Relaxed structures from a DFT study of interstitial H near the interface of amorphous HfO2 on amorphous InGa3Zn2O8

They can include metastable forms and reference structures, such as a clean host or a free molecule. Learned potentials proposed many of the starting structures, and made any amorphous part.

A periodic cell (Ga30HHf40In10O160Zn20, charge -1), relaxed in r2SCAN:
261
Lattice="11 0 0 0 11 0 0 0 25.96" pbc="T T T"
O 6.26 8.384 0.011
Ga 0.849 4.838 0.185
O 0.597 1.313 0.388
Ga 1.788 9.352 0.554
O 4.492 5.734 0.732
O 4.242 10.972 0.653
O 0.516 8.048 0.83
O 10.257 5.838 0.947
O 3.419 8.443 0.91
Zn 4.728 1.874 0.965
In 9.732 2.412 1.108
O 7.695 9.946 1.317
Zn 7.266 0.842 1.714
O 1.814 5.498 1.671
O 7.164 5.861 1.703
Zn 7.057 7.969 1.785
In 9.761 9.825 1.856
O 1.003 10.356 1.945
Zn 5.667 4.575 2.007
Ga 1.378 1.276 2.147
O 6.196 2.62 2.09
Ga 4.461 9.756 2.083
O 3.13 1.999 2.161
Ga 0.512 6.775 2.275
O 0.564 3.018 2.385
O 9.007 7.779 2.353
O 8.92 3.76 2.526
Ga 8.897 5.653 2.514
In 3.451 6.727 2.469
O 9.259 0.882 2.553
Zn 2.594 3.808 2.684
O 5.203 8.058 2.842
O 5.761 0.04 2.93
O 1.708 7.857 3.175
O 4.229 4.816 3.337
Zn 7.493 3.014 3.511
O 3.315 10.181 3.47
O 10.59 5.803 3.558
Zn 4.067 1.003 3.715
Ga 1.467 9.676 3.747
Ga 0.115 4.058 3.882
O 10.298 9.639 3.995
O 1.128 0.761 4.077
O 8.189 6.037 4.295
Ga 6.691 10.591 4.433
O 1.858 4.255 4.544
In 9.045 7.954 4.516
In 10.023 0.787 4.605
Ga 5.43 7.795 4.687
O 7.053 8.826 4.688
O 3.502 6.783 4.799
O 10.209 2.965 5.064
O 6.66 3.533 5.079
Ga 3.487 4.905 5.139
O 8.013 0.652 5.197
O 3.679 2.147 5.154
Ga 7.269 5.156 5.578
O 1.605 9.282 5.589
O 5.926 6.383 5.717
O 5.59 0.199 5.8
In 1.928 1.38 5.97
Ga 2.708 7.917 5.986
Zn 5.167 2.804 6.148
O 4.518 8.594 6.293
O 9.703 7.957 6.484
O 10.909 0.397 6.62
Zn 0.023 9.355 6.728
Ga 10.507 3.452 6.82
O 4.151 4.45 6.812
Ga 7.174 0.605 6.935
Ga 4.605 10.269 7.069
O 10.592 5.237 7.169
O 1.199 2.836 7.265
O 7.991 5.16 7.295
O 3 0.123 7.355
Zn 5.738 7.253 7.373
O 6.41 2.191 7.54
Ga 9.202 6.59 7.616
O 2.043 7.298 7.56
O 9.35 2.438 7.828
O 8.497 10.678 7.914
O 6.053 10.432 8.221
Ga 10.007 0.707 8.282
Zn 0.972 5.783 8.281
O 7.443 7.592 8.299
In 7.741 3.526 8.677
Ga 4.21 4.616 8.732
O 0.427 9.783 8.678
O 4.621 6.635 8.811
Ga 7.578 9.352 8.929
Ga 2.18 10.414 8.864
Zn 1.702 2.677 9.043
Zn 5.492 1.522 9.146
O 3.785 2.805 9.112
O 10.261 6.87 9.231
Ga 2.939 7.375 9.204
O 3.604 9.225 9.174
O 6.018 4.562 9.527
O 2.445 5.421 9.509
O 1.892 0.788 10.023
O 9.992 0.929 10.148
O 7.184 1.983 10.115
In 6.348 6.584 10.136
Ga 10.855 8.652 10.095
O 9.026 9.178 10.229
O 1.618 7.898 10.413
O 8.86 4.172 10.498
O 6.364 8.891 10.481
O 4.754 0.545 10.587
Ga 4.705 9.75 10.634
O 1.039 3.291 10.706
Ga 9.528 5.899 10.686
Ga 8.377 0.905 11.052
In 3.373 2.013 11.102
O 8.082 6.821 11.247
Zn 0.506 0.383 11.366
Ga 1.833 4.883 11.428
Zn 7.249 3.429 11.589
O 3.534 4.053 11.615
O 0.001 5.567 11.684
Ga 7.931 8.745 11.749
O 5.04 6.697 11.774
O 0.386 9.477 11.883
In 10.287 3.178 12.041
O 3.76 9.168 12.148
Ga 1.992 8.341 12.241
O 7.89 10.595 12.218
O 8.373 2.08 12.519
Ga 4.712 5.077 12.486
O 2.187 6.475 12.755
O 2.989 1.167 12.921
O 0.158 1.462 12.898
O 6.183 4.102 12.945
Zn 5.445 8.023 13.141
H 5.603 10.957 13.085
O 1.316 3.985 13.272
O 7.302 8.254 13.392
O 10.158 7.587 13.524
Zn 4.065 10.633 13.541
O 9.723 4.342 13.747
Zn 10.408 9.511 13.727
Hf 0.148 5.811 13.805
Hf 1.711 2.219 14.014
Hf 7.408 0.661 14.07
O 2.055 8.519 14.188
O 4.297 5.275 14.323
Zn 8.526 7.269 14.548
O 8.909 10.55 14.733
O 5.832 2.03 14.783
Hf 3.16 6.907 14.772
Hf 5.69 3.999 15.037
O 4.87 8.024 14.966
O 0.42 10.534 15.052
O 8.604 2.095 15.257
O 1.583 5.716 15.3
O 3.366 10.676 15.405
O 3.2 2.636 15.494
O 7.319 5.048 15.501
O 6.198 10.636 15.484
O 0.645 2.004 15.727
Hf 9.138 4.064 15.75
O 10.042 5.949 15.667
Hf 10.009 0.767 15.995
Hf 1.703 9.46 16.069
Hf 4.664 1.036 16.152
O 7.857 7.756 16.258
Hf 6.148 8.858 16.497
O 2.708 7.613 16.666
O 0.031 8.112 16.746
O 5.451 3.956 17.04
O 10.973 4.029 16.982
Hf 0.657 6.194 17.044
Hf 1.878 2.974 17.144
O 10.034 10.369 17.494
O 5.426 7.159 17.566
O 5.992 1.216 17.674
O 8.442 4.267 17.661
Hf 9.17 8.46 17.738
O 9.588 1.821 17.822
Hf 6.855 5.646 17.776
O 3.535 1.862 17.883
O 2.255 10.107 17.854
O 2.169 4.83 17.994
O 7.489 9.633 17.96
O 4.952 9.699 18.002
Hf 3.663 8.079 18.47
O 1.093 1.785 18.586
O 8.232 6.818 18.716
Hf 5.311 2.857 18.817
Hf 10.055 3.623 18.843
O 10.744 5.74 18.871
O 1.648 7.533 19.043
Hf 10.067 0.421 19.211
Hf 6.417 10.915 19.236
Hf 2.681 0.485 19.309
O 6.073 4.796 19.411
O 10.115 8.411 19.557
O 3.819 6.441 19.684
O 6.931 2.113 19.833
Hf 1.768 5.621 19.907
O 4.634 0.935 20.017
O 3.248 9.425 20.131
O 0.77 10.76 20.131
O 8.368 10.809 20.133
O 8.852 4.5 20.229
O 0.719 3.901 20.315
O 9.854 2.08 20.439
O 4.178 3.439 20.42
Hf 9.447 6.469 20.43
Hf 0.942 8.766 20.543
O 6.143 9.737 20.962
O 2.353 1.586 21.152
Hf 4.735 5.313 21.165
Hf 7.644 3.256 21.301
O 0.383 6.761 21.279
O 8.07 7.673 21.341
Hf 0.551 2.296 21.512
O 2.644 5.571 21.741
Hf 8.107 9.622 21.81
Hf 4.363 9.038 21.875
O 10.275 9.471 21.943
Hf 4.211 1.992 21.979
O 6.629 4.89 21.978
O 5.287 7.17 22.017
O 2.269 8.417 22.17
O 6.224 2.134 22.521
O 9.108 5.663 22.468
O 4.227 10.955 22.532
O 4.229 3.955 22.89
Hf 7.224 6.663 22.942
O 8.712 2.771 22.958
O 0.469 3.464 23.129
Hf 1.612 6.735 23.067
O 0.414 0.926 23.229
O 7.174 8.702 23.491
O 8.662 10.746 23.502
Hf 10.66 10.144 23.755
Hf 9.651 4.355 23.873
O 3.151 1.703 24.034
O 0.313 8.188 23.97
O 4.251 8.912 24.023
Hf 7.092 2.189 24.41
O 3.087 6.34 24.403
O 0.292 5.776 24.514
O 5.776 5.951 24.468
Hf 3.903 10.853 24.558
O 6.061 0.3 24.71
Hf 1.25 2.16 24.667
O 8.455 6.602 24.73
Hf 4.12 4.465 24.765
O 8.003 3.935 25.042
O 1.889 10.289 24.951
Hf 7.486 9.935 25.145
O 5.402 2.994 25.397
Hf 4.61 7.443 25.356
Hf 10.178 7.354 25.398
O 10.657 3.483 25.536
O 2.311 3.81 25.472
O 9.597 9.411 25.52
Zn 7.2 5.494 25.801
O 8.207 1.284 25.904

A periodic cell (Ga30HHf40In10O160Zn20, charge -1), relaxed in r2SCAN:
261
Lattice="11 0 0 0 11 0 0 0 25.96" pbc="T T T"
O 6.283 8.364 0.008
Ga 0.85 4.833 0.2
O 0.587 1.304 0.381
Ga 1.788 9.332 0.555
O 4.24 10.971 0.646
O 4.494 5.722 0.728
O 0.569 7.984 0.794
O 3.43 8.439 0.907
Zn 4.718 1.873 0.97
O 10.248 5.822 0.957
In 9.713 2.416 1.1
O 7.675 9.948 1.329
Zn 7.247 0.846 1.715
O 1.811 5.486 1.688
O 7.161 5.86 1.702
Zn 7.055 7.962 1.795
In 9.74 9.841 1.866
O 0.973 10.336 1.93
Zn 5.67 4.573 2.03
Ga 1.359 1.272 2.14
O 6.191 2.616 2.089
Ga 4.453 9.755 2.08
O 3.113 1.991 2.153
Ga 0.501 6.766 2.28
O 9.02 7.784 2.34
O 0.546 3.016 2.379
O 9.24 0.892 2.549
O 8.899 3.749 2.53
Ga 8.89 5.639 2.518
In 3.439 6.727 2.469
Zn 2.591 3.797 2.693
O 5.193 8.06 2.836
O 5.736 0.042 2.926
O 1.685 7.863 3.171
O 4.219 4.819 3.336
Zn 7.492 2.977 3.53
O 3.291 10.179 3.453
O 10.578 5.796 3.564
Zn 4.041 0.995 3.719
Ga 1.445 9.681 3.743
Ga 0.108 4.052 3.884
O 10.269 9.653 4.001
O 1.106 0.763 4.06
O 8.171 6.045 4.283
Ga 6.664 10.601 4.434
O 1.849 4.245 4.544
In 9.028 7.958 4.509
In 9.996 0.803 4.604
Ga 5.408 7.819 4.683
O 7.04 8.838 4.675
O 3.469 6.788 4.785
O 3.654 2.146 5.146
O 10.193 2.976 5.072
O 6.625 3.54 5.065
Ga 3.472 4.918 5.138
O 7.969 0.705 5.167
Ga 7.236 5.162 5.556
O 1.582 9.294 5.582
O 5.891 6.387 5.685
O 5.559 0.197 5.801
In 1.894 1.403 5.962
Ga 2.678 7.92 5.977
Zn 5.136 2.811 6.146
O 4.489 8.607 6.272
O 9.677 7.966 6.474
O 10.87 0.42 6.597
Zn 10.987 9.379 6.7
Ga 10.477 3.463 6.836
O 4.128 4.45 6.804
Ga 7.139 0.64 6.918
Ga 4.554 10.272 7.081
O 10.532 5.244 7.21
O 1.171 2.847 7.272
O 7.934 5.185 7.279
O 2.953 0.149 7.35
Zn 5.719 7.238 7.353
O 6.382 2.218 7.542
O 1.993 7.294 7.534
Ga 9.131 6.619 7.614
O 9.316 2.446 7.837
O 8.455 10.699 7.888
O 6.006 10.486 8.22
Ga 9.976 0.705 8.282
Zn 0.915 5.814 8.305
O 7.394 7.633 8.281
In 7.709 3.559 8.675
Ga 4.199 4.636 8.725
O 0.344 9.859 8.662
O 4.566 6.634 8.751
Ga 7.493 9.392 8.91
Ga 2.133 10.427 8.862
Zn 1.706 2.683 9.043
O 3.774 2.825 9.121
O 3.57 9.234 9.09
Zn 5.479 1.519 9.151
O 10.157 6.916 9.227
Ga 2.898 7.389 9.181
O 5.999 4.598 9.527
O 2.412 5.433 9.513
O 1.88 0.803 10.03
Ga 10.737 8.689 10.04
O 7.157 2.027 10.134
O 9.954 0.954 10.162
In 6.235 6.64 10.18
O 8.92 9.268 10.23
O 1.474 7.877 10.3
O 8.833 4.194 10.501
O 6.284 8.932 10.467
O 4.772 0.559 10.62
Ga 4.603 9.754 10.643
O 1.041 3.3 10.709
Ga 9.472 5.929 10.696
Ga 8.33 0.922 11.044
In 3.387 2.025 11.114
O 8.024 6.862 11.23
Zn 0.484 0.396 11.36
Ga 1.837 4.905 11.398
Zn 7.234 3.485 11.585
O 3.519 4.06 11.676
O 10.965 5.562 11.665
O 4.831 6.784 11.673
Ga 7.822 8.778 11.723
O 0.258 9.479 11.841
O 3.297 9.393 11.869
In 10.305 3.214 12.024
Ga 1.834 8.31 12.124
O 7.729 10.678 12.248
Ga 4.714 5.19 12.446
O 8.403 2.116 12.524
O 2.1 6.53 12.74
O 0.209 1.498 12.904
O 6.162 4.161 12.936
O 3.049 1.221 12.972
H 5.199 10.427 12.997
O 1.313 4.035 13.28
O 7.374 8.269 13.404
O 10.226 7.61 13.569
Zn 3.494 10.4 13.554
O 9.718 4.367 13.741
Zn 10.414 9.536 13.722
Hf 0.176 5.828 13.793
Zn 5.758 9.158 13.753
Hf 1.758 2.286 14.007
Hf 7.582 0.826 14.085
O 2.182 8.658 14.155
O 4.297 5.332 14.307
Zn 8.57 7.309 14.558
O 5.908 2.024 14.714
Hf 3.24 7.007 14.716
O 8.98 10.607 14.737
Hf 5.636 4.011 15.009
O 4.944 8.068 15.092
O 0.462 10.51 15.059
O 8.721 2.122 15.268
O 1.635 5.82 15.264
O 6.235 10.578 15.384
O 3.315 2.712 15.471
O 7.291 5.036 15.52
O 3.341 10.718 15.504
O 0.771 1.971 15.743
Hf 9.14 4.127 15.734
O 10.074 5.96 15.681
Hf 10.116 0.773 16.025
Hf 4.707 1.046 16.098
Hf 1.693 9.431 16.144
O 7.908 7.779 16.277
Hf 6.2 8.852 16.629
O 2.766 7.628 16.661
O 0.076 8.094 16.769
O 5.477 3.923 17.037
O 0.019 4.016 16.954
Hf 0.711 6.168 17.031
Hf 1.951 2.979 17.148
O 10.129 10.354 17.501
O 6.008 1.168 17.646
O 5.481 7.145 17.624
O 8.482 4.252 17.661
O 9.635 1.793 17.84
Hf 6.881 5.606 17.787
Hf 9.226 8.447 17.755
O 3.575 1.835 17.855
O 2.277 10.073 17.907
O 2.205 4.836 17.989
O 7.567 9.663 18.004
O 5.004 9.671 18.104
Hf 3.684 8.063 18.497
O 1.153 1.808 18.588
O 8.268 6.802 18.711
Hf 5.332 2.829 18.808
Hf 10.105 3.607 18.833
O 10.777 5.73 18.866
O 1.677 7.527 19.055
Hf 10.072 0.39 19.242
Hf 2.7 0.491 19.315
Hf 6.442 10.924 19.282
O 6.109 4.753 19.418
O 10.144 8.415 19.575
O 3.839 6.412 19.69
O 6.956 2.083 19.816
Hf 1.787 5.615 19.918
O 4.652 0.932 20.019
O 0.79 10.763 20.139
O 8.885 4.476 20.215
O 3.255 9.406 20.163
O 8.386 10.814 20.183
O 0.745 3.894 20.317
O 9.887 2.068 20.438
O 4.197 3.426 20.414
Hf 9.472 6.451 20.428
Hf 0.978 8.766 20.562
O 6.168 9.74 21
O 2.368 1.584 21.158
Hf 4.746 5.294 21.18
Hf 7.661 3.249 21.288
O 0.407 6.755 21.278
O 8.094 7.661 21.339
Hf 0.566 2.295 21.526
O 2.659 5.565 21.752
Hf 8.137 9.604 21.838
Hf 4.381 9.029 21.892
Hf 4.22 1.989 21.99
O 6.645 4.873 21.979
O 5.308 7.158 22.016
O 10.304 9.478 21.955
O 2.279 8.409 22.2
O 9.128 5.644 22.441
O 6.237 2.12 22.504
O 4.225 10.951 22.534
O 4.241 3.947 22.893
Hf 7.246 6.646 22.936
O 8.711 2.782 22.958
O 0.468 3.469 23.135
Hf 1.616 6.722 23.081
O 0.426 0.925 23.234
O 7.224 8.671 23.515
O 8.683 10.736 23.523
Hf 10.684 10.139 23.776
Hf 9.64 4.37 23.893
O 3.15 1.7 24.039
O 0.297 8.171 23.966
O 4.273 8.907 24.03
Hf 7.094 2.171 24.403
O 3.102 6.336 24.403
O 0.302 5.768 24.527
O 5.79 5.938 24.467
Hf 3.898 10.847 24.559
O 6.06 0.284 24.696
Hf 1.247 2.168 24.671
O 8.492 6.503 24.708
Hf 4.127 4.458 24.776
O 1.883 10.265 24.946
O 8.01 3.894 25.074
Hf 7.492 9.939 25.161
O 5.403 2.977 25.389
Hf 10.177 7.344 25.409
Hf 4.627 7.432 25.362
O 10.659 3.48 25.539
O 2.316 3.809 25.48
O 9.605 9.394 25.547
Zn 7.196 5.462 25.808
O 8.2 1.251 25.896

A periodic cell (Ga30HHf40In10O160Zn20, charge +1), relaxed in HSE06:
261
Lattice="11 0 0 0 11 0 0 0 25.96" pbc="T T T"
O 6.263 8.403 0.007
Ga 0.854 4.855 0.169
O 0.628 1.343 0.394
Ga 1.791 9.369 0.56
O 4.496 5.752 0.729
O 4.285 10.99 0.667
O 0.474 8.102 0.848
O 10.262 5.852 0.936
O 3.425 8.463 0.908
Zn 4.756 1.893 0.992
In 9.745 2.436 1.101
O 7.705 9.965 1.298
Zn 7.284 0.848 1.698
O 1.81 5.515 1.659
O 7.17 5.852 1.703
Zn 7.064 7.967 1.772
In 9.774 9.801 1.827
O 1.031 10.376 1.955
Ga 1.395 1.29 2.142
O 6.208 2.62 2.141
Zn 5.687 4.581 2.067
Ga 4.486 9.774 2.094
O 3.143 2.025 2.193
Ga 0.493 6.775 2.26
O 0.581 3.021 2.399
In 3.449 6.766 2.439
O 8.999 7.781 2.352
O 9.336 0.853 2.472
O 8.903 3.729 2.549
Ga 8.883 5.617 2.526
Zn 2.595 3.846 2.688
O 5.204 8.074 2.855
O 5.764 0.049 2.99
O 1.706 7.847 3.145
O 4.206 4.908 3.362
O 10.581 5.792 3.544
O 3.331 10.162 3.479
Zn 7.538 2.887 3.603
Zn 4.033 1.007 3.705
Ga 1.498 9.652 3.726
Ga 0.136 4.064 3.883
O 10.278 9.632 3.983
O 1.155 0.748 4.092
O 8.174 6.041 4.298
In 10.07 0.781 4.495
In 9.026 7.951 4.491
Ga 6.736 10.642 4.47
O 1.873 4.259 4.567
Ga 5.427 7.865 4.699
O 7.073 8.877 4.693
O 3.454 6.893 4.875
O 8.015 0.945 4.952
O 10.221 2.952 5.03
O 6.598 3.552 5.098
Ga 3.431 5.053 5.143
O 3.679 1.915 5.31
Ga 7.201 5.185 5.548
O 1.597 9.309 5.587
O 5.883 6.431 5.716
O 5.869 0.228 5.99
In 1.883 1.23 6.024
Ga 2.74 8.023 6.107
Zn 5.052 2.909 6.156
O 4.548 8.688 6.318
O 9.71 7.887 6.452
O 10.773 0.311 6.573
Zn 10.988 9.313 6.668
Ga 7.433 1.111 6.76
Ga 10.418 3.383 6.792
O 4.049 4.532 6.822
Ga 4.712 10.375 7.077
O 1.019 2.622 7.314
O 10.526 5.126 7.286
O 7.939 5.159 7.265
Zn 5.641 7.244 7.402
O 3.01 10.987 7.413
O 6.298 2.318 7.58
O 9.059 2.314 7.577
Ga 9.117 6.581 7.601
O 2.035 7.429 7.701
O 8.261 10.758 7.804
Ga 9.876 0.635 8.2
Zn 0.917 5.89 8.243
O 7.402 7.603 8.221
O 5.73 10.245 8.596
In 7.676 3.607 8.685
Ga 4.174 4.691 8.739
O 0.386 9.782 8.666
Ga 7.469 9.362 8.821
O 4.53 6.688 8.89
Ga 2.162 10.334 8.91
Zn 1.737 2.659 9.015
Zn 5.395 1.712 9.201
O 3.725 2.904 9.151
O 10.178 6.872 9.208
Ga 2.825 7.376 9.433
O 5.973 4.641 9.527
O 2.366 5.451 9.572
O 3.375 9.17 9.692
O 1.895 0.779 9.966
O 9.839 0.974 10.036
Ga 10.708 8.651 9.996
O 7.123 2.097 10.133
O 8.937 9.306 10.122
In 6.312 6.618 10.176
O 8.859 4.143 10.448
Ga 4.932 9.912 10.408
O 6.433 8.787 10.472
O 1.31 7.775 10.585
O 4.762 0.7 10.681
Ga 9.55 5.844 10.68
O 1.137 3.144 10.775
Ga 8.242 0.943 11.017
Zn 0.418 0.41 11.11
In 3.247 1.987 11.205
O 8.13 6.829 11.17
Ga 1.847 4.817 11.385
Zn 7.289 3.501 11.615
O 3.528 4.009 11.695
O 10.973 5.31 11.697
Ga 7.962 8.79 11.658
O 0.065 9.565 11.83
O 5.07 6.697 11.886
In 10.316 3.121 12.07
O 7.542 10.699 12.194
O 4.884 9.619 12.428
O 8.393 2.077 12.515
Ga 4.711 5.052 12.528
Ga 1.138 8.005 12.459
H 5.634 10.222 12.56
O 0.033 1.261 12.816
O 2.115 6.281 12.802
O 2.872 0.915 12.935
O 6.225 4.143 12.987
Zn 5.818 7.889 13.242
O 1.271 3.673 13.375
O 10.651 7.405 13.442
O 7.681 8.254 13.36
Zn 10.435 10.386 13.477
Zn 3.46 10.191 13.644
O 9.704 4.198 13.814
Hf 0.272 5.495 13.875
O 2.227 8.631 13.905
Hf 7.456 0.837 14.124
Hf 1.603 1.892 14.128
O 4.303 5.261 14.372
Zn 8.99 7.482 14.564
O 5.769 2.036 14.733
Hf 3.189 6.934 14.697
O 8.966 10.694 14.714
O 4.941 7.957 14.932
O 0.579 10.776 15.045
Hf 5.723 4.023 15.071
O 6.144 10.618 15.251
O 8.516 2.137 15.356
O 1.674 5.707 15.363
O 3.078 2.444 15.498
O 3.316 10.572 15.542
O 7.317 5.059 15.603
O 10.085 5.946 15.611
O 0.468 2.15 15.791
Hf 9.127 4.104 15.817
Hf 9.98 0.843 16.118
Hf 4.621 0.983 16.127
O 7.975 7.914 16.15
Hf 1.586 9.469 16.212
Hf 6.182 8.869 16.443
O 2.741 7.725 16.572
O 0.009 8.101 16.708
O 5.407 3.951 17.049
O 10.961 4.107 17.041
Hf 0.675 6.187 17.086
Hf 1.855 2.987 17.163
O 5.496 7.181 17.535
O 10.146 10.377 17.5
O 5.959 1.203 17.618
O 8.448 4.27 17.724
Hf 6.854 5.612 17.826
Hf 9.145 8.495 17.753
O 9.547 1.822 17.886
O 3.511 1.868 17.89
O 4.951 9.704 17.918
O 7.499 9.699 17.9
O 2.14 10.12 17.917
O 2.176 4.836 18.002
Hf 3.703 8.066 18.447
O 1.072 1.8 18.579
O 8.246 6.846 18.68
Hf 5.287 2.831 18.82
Hf 10.073 3.64 18.908
O 10.758 5.757 18.908
O 1.674 7.511 18.974
Hf 6.416 10.938 19.229
Hf 10.081 0.414 19.264
Hf 2.682 0.517 19.343
O 6.098 4.745 19.439
O 10.146 8.433 19.546
O 3.847 6.434 19.662
O 6.923 2.085 19.807
Hf 1.785 5.624 19.924
O 4.636 0.936 19.991
O 3.275 9.411 20.085
O 8.369 10.799 20.113
O 0.787 10.787 20.183
O 0.737 3.904 20.326
O 8.873 4.518 20.272
O 4.197 3.44 20.441
O 9.887 2.074 20.453
Hf 9.465 6.499 20.453
Hf 0.975 8.771 20.512
O 6.145 9.752 20.929
O 2.372 1.608 21.142
Hf 4.736 5.324 21.195
Hf 7.593 3.276 21.286
O 0.417 6.793 21.261
O 8.063 7.688 21.322
Hf 0.568 2.291 21.538
O 2.661 5.602 21.744
Hf 8.106 9.63 21.808
Hf 4.377 9.055 21.872
O 10.273 9.474 21.93
Hf 4.214 2.015 22.018
O 6.631 4.917 21.99
O 5.287 7.188 22.007
O 2.285 8.442 22.139
O 6.224 2.159 22.512
O 9.132 5.726 22.484
O 4.236 10.971 22.531
O 8.697 2.813 22.918
O 4.233 3.976 22.904
Hf 7.229 6.691 22.949
O 0.48 3.469 23.132
Hf 1.631 6.774 23.076
O 0.428 0.938 23.237
O 7.162 8.727 23.466
O 8.67 10.751 23.487
Hf 10.662 10.154 23.739
Hf 9.665 4.362 23.849
O 3.168 1.716 24.027
O 0.342 8.213 23.974
O 4.26 8.929 24.015
Hf 7.096 2.224 24.413
O 3.092 6.363 24.407
O 0.3 5.796 24.501
O 5.778 5.977 24.466
Hf 3.926 10.865 24.565
O 6.079 0.324 24.702
Hf 1.269 2.176 24.677
O 8.446 6.663 24.737
Hf 4.132 4.492 24.786
O 8.018 3.971 25.009
O 1.923 10.312 24.971
Hf 7.492 9.947 25.133
O 5.414 3.02 25.41
Hf 10.185 7.364 25.387
Hf 4.618 7.464 25.357
O 10.664 3.498 25.527
O 2.32 3.826 25.47
O 9.597 9.422 25.494
Zn 7.213 5.515 25.795
O 8.211 1.337 25.896
